Relaxed surfaces of GeSe2 (P21/c)

Miller indices refer to the conventional cell with roughly a = 7.0 Å, b = 16.8 Å, c = 12.0 Å, beta = 90.7°. A slab's termination, or an adsorbate's site, needn't be the most stable one. Unless it was free, the lattice is the bulk crystal's, which may come from another functional.

A (001) slab (16 Ge and 32 Se atoms), relaxed in r2SCAN+rVV10:
48
Lattice="7.0619 0 0 0 16.9763 0 0 0 23.5452" pbc="T T F"
Se 4.186 5.587 6.98
Se 0.682 5.688 6.974
Se 5.548 1.987 7.071
Se 2.026 9.087 7.218
Se 4.779 15.21 7.222
Se 1.209 12.835 7.305
Se 4.78 11.507 8.236
Se 1.264 16.581 8.161
Ge 5.991 16.97 8.271
Ge 2.447 11.109 8.38
Ge 2.414 5.262 8.517
Ge 5.95 5.925 8.493
Ge 4.767 13.723 9.048
Ge 1.219 14.401 9.07
Ge 4.711 2.612 9.199
Se 2.385 3.043 9.341
Ge 1.199 8.486 9.36
Se 5.926 8.079 9.481
Se 5.995 4.333 10.222
Se 5.132 0.611 10.402
Se 2.4 6.701 10.387
Se 1.632 10.496 10.529
Se 2.983 14.018 10.579
Se 6.484 14.175 10.594
Se 0.578 2.801 12.951
Se 4.079 2.958 12.966
Se 5.43 6.481 13.016
Se 1.93 16.366 13.143
Se 4.662 10.275 13.158
Se 1.067 12.644 13.323
Se 1.136 8.897 14.064
Ge 5.863 8.49 14.185
Se 4.677 13.933 14.204
Ge 2.351 14.365 14.346
Ge 5.843 2.575 14.476
Ge 2.295 3.254 14.497
Ge 4.648 11.715 15.028
Ge 1.112 11.052 15.052
Ge 4.615 5.868 15.165
Ge 1.071 0.006 15.274
Se 2.282 5.469 15.309
Se 5.798 0.395 15.384
Se 5.853 4.141 16.24
Se 2.283 1.766 16.323
Se 5.036 7.889 16.327
Se 1.514 14.989 16.475
Se 6.38 11.289 16.571
Se 2.876 11.389 16.565

A (001) slab (32 Ge and 64 Se atoms), relaxed in r2SCAN+rVV10 with the first 48 atoms held:
96
Lattice="7.0619 0 0 0 16.9763 0 0 0 35.509" pbc="T T F"
Se 0.586 2.748 12.932
Se 4.066 2.889 12.953
Se 5.424 6.519 12.975
Se 4.702 10.294 13.159
Se 1.936 16.363 13.209
Se 1.086 12.647 13.371
Se 1.165 8.882 14.082
Ge 5.887 8.498 14.184
Se 4.695 13.949 14.263
Ge 5.844 2.543 14.447
Ge 2.362 14.363 14.415
Ge 2.292 3.228 14.489
Ge 4.684 11.716 15.038
Ge 4.614 5.875 15.112
Ge 1.132 11.031 15.08
Ge 1.089 0.01 15.344
Se 2.281 5.461 15.264
Se 5.811 0.393 15.445
Se 5.89 4.158 16.156
Se 5.04 7.875 16.318
Se 2.273 1.806 16.368
Se 6.39 11.236 16.595
Se 2.91 11.378 16.574
Se 1.552 15.007 16.552
Se 3.98 5.599 18.935
Se 0.5 5.74 18.914
Se 5.338 1.969 18.957
Se 4.617 15.17 19.141
Se 1.85 9.102 19.191
Se 1 12.818 19.353
Se 1.079 16.583 20.064
Se 4.609 11.515 20.245
Ge 5.801 16.967 20.165
Ge 5.758 5.946 20.429
Ge 2.276 11.102 20.397
Ge 2.206 5.26 20.471
Ge 4.598 13.749 21.02
Ge 4.528 2.613 21.094
Ge 1.046 14.434 21.062
Se 2.195 3.027 21.246
Ge 1.003 8.479 21.325
Se 5.725 8.095 21.427
Se 5.804 4.33 22.138
Se 4.954 0.613 22.3
Se 2.188 6.682 22.35
Se 1.466 10.457 22.534
Se 2.824 14.087 22.556
Se 6.304 14.228 22.577
Se 4.179 5.583 6.993
Se 0.676 5.686 6.986
Se 5.553 1.971 7.085
Se 2.034 9.084 7.258
Se 4.784 15.192 7.261
Se 1.215 12.829 7.356
Se 1.268 16.574 8.201
Se 4.785 11.498 8.306
Ge 5.995 16.96 8.297
Ge 2.45 11.101 8.432
Ge 2.407 5.256 8.53
Ge 5.944 5.92 8.505
Ge 4.768 13.72 9.101
Ge 1.221 14.396 9.118
Ge 4.706 2.605 9.207
Se 2.378 3.032 9.34
Ge 1.19 8.478 9.391
Se 5.915 8.075 9.492
Se 5.982 4.328 10.235
Se 5.12 0.607 10.42
Se 2.384 6.684 10.409
Se 1.623 10.48 10.574
Se 2.984 14.017 10.631
Se 6.486 14.179 10.645
Se 0.404 2.798 24.864
Se 3.906 2.959 24.878
Se 5.267 6.496 24.935
Se 4.506 10.293 25.1
Se 1.77 16.37 25.089
Se 0.908 12.648 25.274
Se 0.975 8.901 26.017
Ge 5.7 8.499 26.118
Se 4.512 13.944 26.169
Ge 2.184 14.371 26.302
Ge 5.669 2.581 26.391
Ge 2.122 3.256 26.408
Ge 0.946 11.056 27.004
Ge 4.483 11.72 26.979
Ge 4.44 5.875 27.077
Ge 0.895 0.016 27.212
Se 2.105 5.479 27.203
Se 5.622 0.403 27.308
Se 2.106 1.785 28.248
Se 5.675 4.147 28.153
Se 4.856 7.892 28.251
Se 1.337 15.005 28.424
Se 6.214 11.29 28.523
Se 2.711 11.393 28.516
